Relaxed structures from a DFT study of a Si dangling bond (backed by three Si, a centre of the Pb family) near the interface of SiO2 on Si(111)

They can include metastable forms and reference structures, such as a clean host or a free molecule. Learned potentials proposed many of the starting structures, and made any amorphous part.

A periodic cell (H5O85Si182, charge -1), relaxed in r2SCAN:
272
Lattice="11.5491 0 0 0 13.3358 0 -0.2515 0.7446 30.4363" pbc="T T T"
Si 9.537 3.626 0.548
Si 7.607 0.201 0.635
Si 11.432 0.284 0.681
Si 1.951 3.452 0.726
Si 0.027 6.9 0.722
Si 3.749 6.934 0.727
Si 1.849 10.276 0.707
Si 5.602 10.336 0.681
Si 9.583 10.262 0.659
Si 3.776 0.389 0.767
Si 5.668 3.599 0.803
Si 7.612 6.854 0.835
Si 7.586 9.168 1.338
Si 7.641 2.463 1.381
Si 11.453 2.509 1.428
Si 1.844 12.522 1.423
Si 1.892 5.718 1.477
Si 9.605 5.807 1.474
Si 11.487 9.137 1.476
Si 3.748 9.154 1.511
Si 5.669 12.525 1.497
Si 9.536 12.473 1.467
Si 5.654 5.817 1.569
Si 3.814 2.5 1.74
Si 7.614 9.159 3.744
Si 7.642 2.472 3.776
Si 11.468 2.494 3.809
Si 1.87 5.774 3.841
Si 9.583 5.803 3.831
Si 11.474 9.142 3.829
Si 1.844 12.499 3.801
Si 9.544 12.481 3.823
Si 5.681 5.821 3.902
Si 3.771 9.153 3.857
Si 5.688 12.5 3.852
Si 3.789 2.487 4.031
Si 9.551 1.37 4.606
Si 7.637 4.697 4.593
Si 11.486 4.696 4.643
Si 1.846 8.016 4.607
Si 9.531 8.042 4.589
Si 5.708 8.059 4.626
Si 3.757 11.384 4.629
Si 7.616 11.363 4.598
Si 11.474 11.373 4.603
Si 1.821 1.363 4.654
Si 5.739 1.368 4.67
Si 3.775 4.719 4.721
Si 1.832 1.359 7.014
Si 5.727 1.363 7.016
Si 9.552 1.369 6.972
Si 3.779 4.712 7.048
Si 7.638 4.706 6.956
Si 11.486 4.702 6.992
Si 1.853 8.028 6.964
Si 9.543 8.04 6.964
Si 5.711 8.054 6.985
Si 3.768 11.379 6.991
Si 7.628 11.362 6.964
Si 11.472 11.372 6.965
Si 7.64 0.24 7.777
Si 11.455 0.245 7.792
Si 3.777 0.264 7.791
Si 1.847 3.588 7.794
Si 5.723 3.596 7.769
Si 9.552 3.595 7.753
Si 3.78 6.942 7.778
Si 7.624 6.927 7.772
Si 11.475 6.932 7.76
Si 1.837 10.25 7.754
Si 5.7 10.273 7.776
Si 9.551 10.26 7.767
Si 1.855 3.59 10.142
Si 5.732 3.593 10.115
Si 9.555 3.598 10.102
Si -0.059 6.933 10.122
Si 3.784 6.934 10.126
Si 7.626 6.932 10.141
Si 1.835 10.245 10.111
Si 5.705 10.273 10.136
Si 9.557 10.265 10.136
Si 7.632 13.576 10.131
Si 3.78 0.264 10.16
Si 11.455 13.58 10.153
Si -0.087 2.482 10.899
Si 3.802 2.511 10.908
Si 7.65 2.466 10.894
Si 1.866 5.815 10.921
Si 5.694 5.805 10.92
Si 9.565 5.824 10.89
Si 3.768 9.156 10.891
Si 7.633 9.164 10.926
Si 1.841 12.459 10.902
Si -0.085 9.141 10.951
Si 5.707 12.484 10.955
Si 9.529 12.475 10.973
Si -0.072 2.477 13.242
Si 7.654 2.455 13.242
Si 9.585 5.828 13.239
Si 3.764 9.17 13.232
Si 1.844 12.448 13.249
Si 3.817 2.526 13.257
Si 1.882 5.813 13.285
Si 5.689 5.795 13.282
Si -0.094 9.135 13.331
Si 7.639 9.171 13.292
Si 5.697 12.491 13.325
Si 9.505 12.484 13.349
Si 1.885 1.368 13.891
Si 7.665 4.689 13.938
Si -0.052 4.697 14.03
Si 5.691 8.046 13.956
Si 5.717 1.401 14.068
Si 9.571 1.39 14.117
Si 1.873 8.035 14.059
Si 9.514 8.012 14.133
Si -0.112 11.374 14.079
Si 3.767 11.363 14.082
Si 3.771 4.718 14.195
Si 7.586 11.36 14.207
Si 2.042 1.278 16.175
Si 7.687 4.648 16.252
Si 5.688 8.063 16.273
Si 5.617 1.357 16.411
Si -0.001 4.702 16.379
Si 1.892 8.056 16.414
Si 11.386 11.367 16.438
Si 3.74 11.471 16.434
Si 9.607 1.401 16.505
Si 9.478 7.944 16.53
Si 3.778 4.722 16.644
Si 7.545 11.341 16.635
Si 1.827 3.411 17.143
Si 7.442 6.79 17.147
Si 1.798 10.303 17.101
Si 0.094 13.636 17.057
Si 5.8 3.6 17.153
Si 9.621 3.675 17.228
Si -0.03 6.929 17.162
Si 7.583 13.669 17.168
Si 3.854 7.045 17.306
Si 5.526 10.186 17.278
Si 9.496 10.166 17.306
Si 3.783 13.61 17.412
O 0.493 0.461 18.664
O 1.518 2.996 18.735
O 6.915 6.468 18.708
O 1.639 10.302 18.738
O 7.449 0.566 18.804
O 6.153 3.862 18.763
O 9.731 3.902 18.876
O 4.135 7.436 18.917
O 5.243 9.849 18.9
O 9.569 9.936 18.96
Si 1.2 1.626 19.542
Si 0.165 6.823 19.491
Si 6.566 5.166 19.636
H 1.201 5.836 19.877
Si 4.534 8.724 19.854
O 10.249 6.279 20.036
O 0.597 8.278 20.128
O 7.984 11.676 20.056
Si 9.523 4.823 20.201
Si 1.612 9.555 20.156
Si 8.037 13.284 20.153
O 2.529 1.08 20.283
Si 8.908 10.388 20.361
O 9.546 13.792 20.377
O 7.93 4.905 20.468
O 3.138 9.18 20.537
O 0.142 1.923 20.733
O 5.312 5.376 20.658
O 5.531 8.486 21.139
O 7.99 9.254 21.053
O 1.116 10.634 21.246
Si 10.659 0.906 21.445
O 10.045 10.751 21.434
O 7.197 13.76 21.417
O 10.145 4.169 21.526
O 4.772 1.408 21.551
Si 3.172 1.465 21.697
Si 6.708 9.172 22.037
Si -0.117 11.301 22.022
O -0.124 12.914 21.953
O 2.724 2.963 22.146
Si 5.194 5.519 22.261
Si 6.035 0.882 22.391
O 1.388 6.794 22.586
O 6.298 10.644 22.586
O 10.043 1.789 22.669
O 6.641 6.104 22.666
O 3.945 6.451 22.746
Si 10.446 3.358 22.872
H 0.594 7.193 22.946
O 2.667 13.778 22.862
O 5.122 4.114 23.064
O 0.435 3.468 23.269
O 5.569 13.004 23.326
O 6.628 2.021 23.36
O 7.093 8.424 23.449
Si 2.002 3.398 23.533
Si 2.564 6.342 23.606
O -0.013 10.853 23.562
Si 6.035 11.576 23.875
Si 7.017 6.906 23.999
Si 5.999 3.278 24.126
O 9.691 4.028 24.124
O 2.482 4.812 24.091
Si 2.276 0.712 24.415
O 8.416 6.345 24.627
O 2.349 2.302 24.673
O 0.753 13.608 24.677
O 7.216 4.074 24.802
O 4.821 11.049 24.799
O 7.337 11.744 24.843
O 2.297 10.879 24.94
H 9.86 13.074 24.86
O 5.787 6.626 25.044
O 2.386 7.167 25.002
Si 0.713 10.59 24.965
Si 8.638 4.778 25.055
O 5.031 2.835 25.344
O 0.574 9.028 25.301
O 3.304 13.248 25.375
Si 3.545 11.66 25.58
Si 11.105 13.065 25.622
Si 1.478 7.946 26.086
O 0.019 11.559 26.059
Si 7.543 11.98 26.433
O 9.082 4.67 26.609
Si 5.727 6.264 26.626
O 7.526 13.55 26.817
Si 5.081 3.242 26.907
O 8.945 11.3 26.884
O 10.924 13.983 26.931
O 5.784 4.7 27.019
O 0.357 7.129 26.953
O 7.04 7.016 27.152
O 2.479 8.606 27.18
O 3.76 11.428 27.172
O 4.361 6.798 27.27
O 6.37 11.265 27.255
O 3.619 3.304 27.567
O 5.907 2.12 27.715
O 8.473 2.426 27.8
O 10.926 3.164 27.796
O 10.636 9.374 27.786
Si 7.3 1.351 27.944
O 1.55 1.763 27.912
Si 9.411 3.724 27.882
Si -0.051 1.664 28.03
Si 3.765 8.088 28.017
O 4.909 9.222 28.028
Si 5.024 10.831 27.994
O 9.475 7.05 28.079
Si 10.915 7.785 28.064
Si 9.313 10.273 28.076
O 8.072 9.235 28.232
Si 7.975 7.623 28.282
Si 2.68 2.625 28.679
O 9.214 4.45 29.322
O 7.317 0.721 29.43
O 9.469 11.108 29.447
O 11.064 1.082 29.473
O 0.019 7.61 29.524
O 3.37 7.691 29.52
O 5.071 11.359 29.51
O 3.511 1.57 29.6
O 1.981 3.807 29.565
O 7.281 7.218 29.667
H 1.615 10.974 29.65
H 5.251 4.363 29.757

A periodic cell (H5O85Si182, net moment 1 μB), relaxed in r2SCAN:
272
Lattice="11.5491 0 0 0 13.3358 0 -0.2515 0.7446 30.4363" pbc="T T T"
Si 7.609 0.205 0.638
Si 9.535 3.628 0.551
Si 11.437 0.286 0.674
Si 1.95 3.458 0.733
Si 0.027 6.905 0.732
Si 3.749 6.935 0.731
Si 1.847 10.28 0.708
Si 5.6 10.342 0.674
Si 9.585 10.268 0.66
Si 3.777 0.396 0.772
Si 5.666 3.604 0.809
Si 7.608 6.857 0.836
Si 7.584 9.173 1.332
Si 7.639 2.466 1.383
Si 11.452 2.511 1.427
Si 1.845 12.525 1.423
Si 1.891 5.722 1.485
Si 9.602 5.811 1.474
Si 11.486 9.143 1.481
Si 3.748 9.158 1.507
Si 5.669 12.529 1.496
Si 9.539 12.478 1.467
Si 5.652 5.82 1.576
Si 3.812 2.505 1.747
Si 7.61 9.165 3.739
Si 7.638 2.476 3.777
Si 11.464 2.497 3.809
Si 1.867 5.779 3.848
Si 9.579 5.808 3.831
Si 11.471 9.148 3.833
Si 1.842 12.504 3.801
Si 9.542 12.486 3.823
Si 5.677 5.826 3.908
Si 3.768 9.158 3.855
Si 5.685 12.504 3.851
Si 3.785 2.493 4.037
Si 9.547 1.374 4.606
Si 7.633 4.702 4.594
Si 11.48 4.699 4.643
Si 1.843 8.021 4.607
Si 9.526 8.047 4.586
Si 5.705 8.065 4.624
Si 3.754 11.388 4.627
Si 7.614 11.368 4.596
Si 11.471 11.379 4.604
Si 1.817 1.368 4.654
Si 5.736 1.371 4.67
Si 3.771 4.725 4.726
Si 1.826 1.364 7.014
Si 5.721 1.367 7.016
Si 9.545 1.373 6.971
Si 7.632 4.712 6.956
Si 11.478 4.706 6.993
Si 1.848 8.033 6.963
Si 9.537 8.046 6.962
Si 5.706 8.06 6.984
Si 3.763 11.383 6.99
Si 7.623 11.367 6.962
Si 11.467 11.377 6.965
Si 3.774 4.719 7.053
Si 7.634 0.244 7.776
Si 11.448 0.25 7.79
Si 3.771 0.268 7.789
Si 1.84 3.593 7.793
Si 5.718 3.6 7.768
Si 9.543 3.598 7.753
Si 7.618 6.933 7.769
Si 11.468 6.937 7.756
Si 3.775 6.95 7.779
Si 1.831 10.255 7.752
Si 5.695 10.279 7.774
Si 9.546 10.265 7.765
Si 1.846 3.598 10.141
Si 5.725 3.601 10.114
Si 9.542 3.605 10.102
Si -0.067 6.939 10.118
Si 3.776 6.941 10.128
Si 7.618 6.939 10.138
Si 1.826 10.248 10.109
Si 5.698 10.277 10.135
Si 9.55 10.27 10.135
Si 7.625 13.581 10.13
Si 11.446 0.249 10.151
Si 3.773 0.269 10.158
Si 3.795 2.517 10.901
Si 7.638 2.468 10.896
Si 11.449 2.488 10.89
Si 1.856 5.822 10.918
Si 5.686 5.812 10.918
Si 9.556 5.832 10.887
Si 11.456 9.145 10.949
Si 3.76 9.165 10.892
Si 7.626 9.169 10.925
Si 1.833 12.463 10.895
Si 5.699 12.489 10.951
Si 9.52 12.48 10.971
Si -0.098 2.493 13.231
Si 7.65 2.465 13.247
Si 9.574 5.836 13.235
Si 3.755 9.165 13.235
Si 1.825 12.448 13.244
Si 3.809 2.544 13.251
Si 1.871 5.822 13.282
Si 5.681 5.802 13.28
Si -0.104 9.136 13.329
Si 7.632 9.174 13.29
Si 5.697 12.491 13.324
Si 9.496 12.488 13.347
Si 1.869 1.379 13.84
Si 7.656 4.7 13.943
Si -0.064 4.709 14.03
Si 5.687 8.051 13.961
Si 5.703 1.405 14.051
Si 9.56 1.39 14.125
Si 1.859 8.04 14.066
Si 9.504 8.016 14.136
Si 3.757 11.368 14.063
Si 11.423 11.374 14.079
Si 3.761 4.732 14.193
Si 7.582 11.359 14.21
Si 1.903 1.359 16.125
Si 7.685 4.666 16.258
Si 5.683 8.052 16.279
Si 5.696 1.416 16.408
Si -0.031 4.722 16.378
Si 1.875 8.043 16.423
Si 3.725 11.36 16.427
Si 11.368 11.366 16.436
Si 9.589 1.411 16.519
Si 9.469 7.95 16.531
Si 3.763 4.737 16.641
Si 7.543 11.338 16.638
Si 3.76 13.61 17.017
Si 1.752 10.278 17.127
Si 0.052 13.625 17.074
Si 1.799 3.462 17.16
Si 5.792 3.65 17.17
Si 9.607 3.682 17.246
Si 7.441 6.799 17.168
Si -0.05 6.934 17.183
Si 7.596 13.651 17.202
Si 3.845 7.052 17.32
Si 5.551 10.162 17.305
Si 9.489 10.163 17.319
O 1.502 3.003 18.735
O 6.918 6.478 18.726
O 0.534 13.788 18.654
O 7.433 0.547 18.829
O 6.144 3.881 18.775
O 1.624 10.306 18.76
O 9.727 3.904 18.886
O 4.135 7.434 18.926
O 5.248 9.843 18.918
O 9.572 9.93 18.965
Si 1.219 1.623 19.543
Si 0.159 6.817 19.512
Si 6.563 5.179 19.661
H 1.199 5.828 19.88
Si 4.538 8.715 19.875
O 10.244 6.275 20.054
O 0.596 8.273 20.138
O 8.003 11.671 20.072
O 2.599 1.091 20.201
Si 9.52 4.819 20.221
Si 1.609 9.549 20.179
Si 8.056 13.278 20.176
Si 8.912 10.371 20.375
O 9.568 13.797 20.355
O 7.928 4.902 20.481
O 3.139 9.179 20.541
O 5.306 5.386 20.671
O 0.185 1.883 20.753
O 7.986 9.231 21.04
O 5.532 8.475 21.154
O 1.12 10.624 21.271
O 10.051 10.712 21.447
O 7.238 13.763 21.448
Si 10.668 0.887 21.454
O 4.802 1.385 21.526
O 10.15 4.15 21.529
Si 3.2 1.455 21.654
Si 6.718 9.158 22.047
Si -0.122 11.276 22.048
O -0.141 12.886 21.963
O 2.738 2.95 22.095
Si 5.194 5.522 22.28
Si 6.048 0.87 22.402
O 1.388 6.803 22.592
O 6.323 10.637 22.581
O 10.042 1.776 22.663
O 6.646 6.104 22.669
O 3.947 6.457 22.758
O 2.661 13.762 22.797
Si 10.455 3.342 22.88
H 0.6 7.202 22.966
O 5.126 4.109 23.067
O 0.452 3.432 23.244
O 5.569 12.982 23.314
O 6.615 2.01 23.38
Si 2.022 3.377 23.495
O 7.11 8.416 23.455
Si 2.561 6.334 23.611
O -0.022 10.831 23.584
Si 6.049 11.561 23.875
Si 7.033 6.897 24.007
Si 6.001 3.279 24.139
O 9.715 4.017 24.133
O 2.485 4.792 24.057
Si 2.293 0.686 24.365
O 2.388 2.275 24.62
O 8.435 6.335 24.622
O 0.771 13.591 24.648
O 7.233 4.068 24.793
O 4.835 11.016 24.785
O 7.345 11.745 24.843
O 2.307 10.85 24.928
H 9.884 13.06 24.858
O 5.802 6.614 25.047
O 2.376 7.134 25.017
Si 0.722 10.572 24.981
Si 8.654 4.77 25.059
O 0.576 9.011 25.316
O 3.326 13.22 25.314
O 5.035 2.855 25.361
Si 3.557 11.636 25.559
Si 11.132 13.062 25.617
Si 1.476 7.926 26.101
O 0.048 11.561 26.07
Si 7.55 11.976 26.437
O 9.09 4.668 26.613
Si 5.744 6.267 26.635
O 7.529 13.544 26.822
O 10.957 0.66 26.913
Si 5.098 3.254 26.926
O 8.952 11.295 26.885
O 5.818 4.706 27.035
O 0.354 7.116 26.971
O 7.052 7.038 27.147
O 2.482 8.591 27.186
O 3.768 11.429 27.154
O 4.374 6.796 27.274
O 6.375 11.255 27.251
O 3.638 3.329 27.587
O 5.917 2.121 27.723
O 8.486 2.419 27.798
O 10.935 3.169 27.802
O 10.641 9.37 27.791
Si 7.309 1.348 27.948
O 1.568 1.78 27.909
Si 9.418 3.721 27.887
Si -0.032 1.671 28.025
Si 3.771 8.081 28.023
O 4.906 9.224 28.035
Si 5.025 10.832 27.99
O 9.475 7.05 28.102
Si 10.916 7.783 28.078
Si 9.322 10.275 28.084
Si 7.976 7.63 28.294
O 8.079 9.242 28.258
Si 2.69 2.641 28.687
O 9.212 4.445 29.326
O 7.326 0.721 29.435
O 9.484 11.118 29.45
O 11.082 1.078 29.465
O 0.025 7.615 29.537
O 3.376 7.68 29.525
O 5.068 11.369 29.504
O 3.516 1.582 29.609
O 1.984 3.818 29.573
O 7.268 7.217 29.67
H 1.609 10.978 29.652
H 5.246 4.371 29.765

A periodic cell (H5O85Si182, charge +1), relaxed in r2SCAN:
272
Lattice="11.5491 0 0 0 13.3358 0 -0.2515 0.7446 30.4363" pbc="T T T"
Si 7.611 0.207 0.641
Si 9.535 3.63 0.552
Si 11.439 0.289 0.672
Si 1.951 3.463 0.737
Si 0.027 6.909 0.738
Si 3.749 6.936 0.735
Si 1.846 10.283 0.709
Si 5.6 10.346 0.671
Si 9.586 10.271 0.661
Si 3.779 0.401 0.777
Si 5.665 3.607 0.814
Si 7.605 6.86 0.837
Si 7.583 9.177 1.328
Si 7.638 2.469 1.383
Si 11.452 2.513 1.426
Si 1.846 12.529 1.423
Si 1.891 5.726 1.489
Si 9.601 5.814 1.473
Si 11.486 9.147 1.484
Si 3.748 9.162 1.504
Si 5.67 12.532 1.496
Si 9.542 12.482 1.467
Si 5.652 5.823 1.581
Si 3.812 2.51 1.752
Si 7.608 9.168 3.736
Si 7.636 2.479 3.777
Si 11.463 2.501 3.807
Si 9.576 5.811 3.83
Si 11.469 9.151 3.835
Si 1.84 12.507 3.801
Si 9.542 12.489 3.823
Si 1.864 5.782 3.852
Si 5.676 5.829 3.911
Si 3.766 9.161 3.852
Si 5.684 12.506 3.851
Si 3.783 2.498 4.042
Si 9.545 1.377 4.604
Si 7.633 4.704 4.594
Si 11.476 4.701 4.643
Si 1.842 8.025 4.606
Si 5.703 8.07 4.622
Si 9.523 8.051 4.584
Si 3.752 11.391 4.624
Si 7.612 11.371 4.594
Si 11.47 11.382 4.603
Si 1.815 1.371 4.653
Si 5.734 1.374 4.668
Si 3.769 4.73 4.731
Si 1.822 1.368 7.013
Si 5.718 1.371 7.014
Si 9.541 1.377 6.969
Si 7.629 4.715 6.957
Si 11.472 4.709 6.995
Si 1.845 8.036 6.963
Si 9.533 8.049 6.959
Si 5.703 8.064 6.981
Si 3.76 11.386 6.987
Si 7.62 11.37 6.961
Si 11.464 11.38 6.964
Si 3.77 4.725 7.059
Si 1.828 10.258 7.749
Si 7.631 0.248 7.772
Si 3.768 0.271 7.783
Si 11.445 0.254 7.785
Si 1.836 3.597 7.79
Si 5.715 3.603 7.766
Si 9.537 3.598 7.757
Si 7.614 6.937 7.767
Si 11.464 6.941 7.753
Si 3.773 6.959 7.782
Si 5.692 10.281 7.77
Si 9.542 10.268 7.762
Si 7.622 0.248 10.127
Si 11.438 0.252 10.146
Si 1.839 3.604 10.138
Si 5.722 3.607 10.112
Si 9.534 3.608 10.111
Si -0.073 6.941 10.114
Si 3.772 6.946 10.133
Si 7.614 6.942 10.135
Si 1.82 10.248 10.106
Si 5.696 10.277 10.132
Si 9.545 10.271 10.132
Si 3.768 0.271 10.153
Si 3.789 2.521 10.888
Si 7.624 2.467 10.902
Si 11.447 2.488 10.887
Si 1.851 5.828 10.916
Si 5.683 5.818 10.918
Si 9.551 5.836 10.887
Si 11.45 9.146 10.947
Si 3.756 9.176 10.896
Si 7.623 9.17 10.923
Si 1.827 12.465 10.882
Si 5.696 12.489 10.939
Si 9.515 12.481 10.967
Si 11.433 2.505 13.233
Si 3.802 2.559 13.24
Si 9.569 5.84 13.233
Si 3.75 9.158 13.246
Si 1.806 12.446 13.233
Si 7.649 2.472 13.26
Si 1.865 5.826 13.278
Si 5.677 5.806 13.279
Si 11.437 9.132 13.325
Si 7.629 9.172 13.287
Si 5.703 12.485 13.312
Si 9.489 12.49 13.342
Si 1.863 1.381 13.797
Si 5.683 1.398 14.029
Si -0.07 4.718 14.032
Si 7.652 4.709 13.952
Si 5.687 8.053 13.97
Si 3.749 11.387 14.04
Si 9.554 1.386 14.136
Si 1.85 8.041 14.074
Si 9.499 8.016 14.141
Si 11.411 11.368 14.076
Si 3.756 4.743 14.193
Si 7.582 11.354 14.211
Si 1.847 1.389 16.101
Si 7.689 4.668 16.266
Si 5.684 8.043 16.287
Si 5.736 1.441 16.416
Si -0.041 4.725 16.379
Si 1.868 8.034 16.43
Si 3.719 11.304 16.436
Si 11.351 11.358 16.431
Si 9.588 1.415 16.53
Si 9.468 7.941 16.536
Si 3.755 4.75 16.638
Si 7.548 11.329 16.638
Si 3.771 13.595 16.683
Si 1.718 10.263 17.14
Si 0.036 13.605 17.083
Si 1.798 3.485 17.169
Si 5.784 3.682 17.181
Si 7.442 6.797 17.189
Si -0.054 6.931 17.201
Si 7.611 13.629 17.22
Si 9.606 3.682 17.263
Si 3.842 7.061 17.336
Si 5.573 10.148 17.322
Si 9.485 10.149 17.332
O 0.566 13.775 18.641
O 1.494 2.997 18.727
O 6.915 6.477 18.741
O 7.421 0.536 18.837
O 6.136 3.886 18.781
O 1.621 10.308 18.767
O 9.73 3.905 18.897
O 4.134 7.435 18.936
O 5.242 9.843 18.925
O 9.576 9.922 18.972
Si 1.228 1.616 19.544
Si 0.154 6.816 19.533
Si 6.559 5.179 19.682
H 1.193 5.825 19.897
Si 4.536 8.713 19.893
O 10.235 6.278 20.06
O 0.592 8.276 20.14
O 8.011 11.665 20.066
O 2.629 1.091 20.164
Si 9.52 4.818 20.237
Si 1.604 9.551 20.193
Si 8.061 13.271 20.185
O 9.575 13.795 20.336
Si 8.913 10.361 20.384
O 7.926 4.891 20.489
O 3.136 9.183 20.545
O 5.3 5.383 20.682
O 0.195 1.863 20.75
O 7.981 9.219 21.034
O 5.532 8.474 21.163
O 1.116 10.63 21.275
Si 10.664 0.88 21.454
O 4.816 1.371 21.51
O 10.162 4.151 21.535
O 10.05 10.698 21.455
O 7.253 13.757 21.459
Si 3.214 1.446 21.636
O -0.155 12.879 21.968
O 2.744 2.942 22.067
Si 6.724 9.154 22.057
Si -0.128 11.27 22.063
Si 5.191 5.522 22.296
Si 6.054 0.863 22.407
O 10.027 1.775 22.649
O 1.385 6.825 22.6
O 6.34 10.637 22.579
O 6.645 6.106 22.67
O 3.944 6.46 22.763
O 2.66 13.752 22.768
Si 10.458 3.334 22.886
H 0.603 7.224 22.989
O 5.125 4.108 23.077
O 0.459 3.39 23.231
O 5.569 12.973 23.309
O 6.61 2.007 23.381
Si 2.031 3.363 23.474
O 7.118 8.412 23.461
Si 2.555 6.334 23.615
O -0.023 10.82 23.593
Si 6.057 11.556 23.878
O 2.474 4.785 24.031
Si 7.039 6.892 24.013
Si 6.004 3.277 24.148
O 9.731 4.014 24.14
Si 2.304 0.673 24.344
O 2.417 2.262 24.592
O 8.444 6.329 24.619
O 0.781 13.588 24.635
O 7.245 4.063 24.786
O 4.843 11.001 24.78
O 7.351 11.749 24.845
O 2.314 10.836 24.92
H 9.896 13.056 24.862
O 2.37 7.114 25.029
Si 0.729 10.563 24.99
Si 8.662 4.766 25.063
O 5.809 6.606 25.05
O 0.58 9.002 25.321
O 3.337 13.206 25.288
O 5.044 2.856 25.373
Si 3.564 11.624 25.551
Si 11.147 13.062 25.616
Si 1.476 7.916 26.112
O 0.065 11.563 26.075
Si 7.555 11.976 26.441
O 9.094 4.667 26.617
Si 5.754 6.269 26.641
O 7.532 13.544 26.826
O 10.975 0.667 26.907
Si 5.109 3.259 26.938
O 8.958 11.296 26.887
O 5.836 4.707 27.041
O 0.353 7.111 26.981
O 7.059 7.049 27.144
O 3.772 11.427 27.146
O 2.485 8.585 27.19
O 6.378 11.252 27.25
O 4.382 6.794 27.279
O 3.648 3.34 27.596
O 5.924 2.123 27.735
O 8.494 2.416 27.801
O 10.941 3.172 27.807
O 10.643 9.37 27.794
O 1.578 1.79 27.911
Si 9.423 3.72 27.891
Si 7.316 1.348 27.952
Si -0.022 1.676 28.025
Si 3.775 8.078 28.027
O 4.907 9.225 28.043
Si 5.027 10.833 27.989
O 9.476 7.051 28.117
Si 10.916 7.783 28.087
Si 9.327 10.278 28.088
Si 7.977 7.635 28.3
O 8.083 9.247 28.27
Si 2.697 2.651 28.692
O 9.212 4.444 29.33
O 7.333 0.719 29.44
O 11.091 1.078 29.464
O 0.029 7.62 29.545
O 3.38 7.675 29.53
O 9.491 11.123 29.453
O 5.067 11.375 29.502
O 3.52 1.592 29.616
O 1.988 3.826 29.579
O 7.26 7.219 29.672
H 1.605 10.982 29.653
H 5.243 4.375 29.77
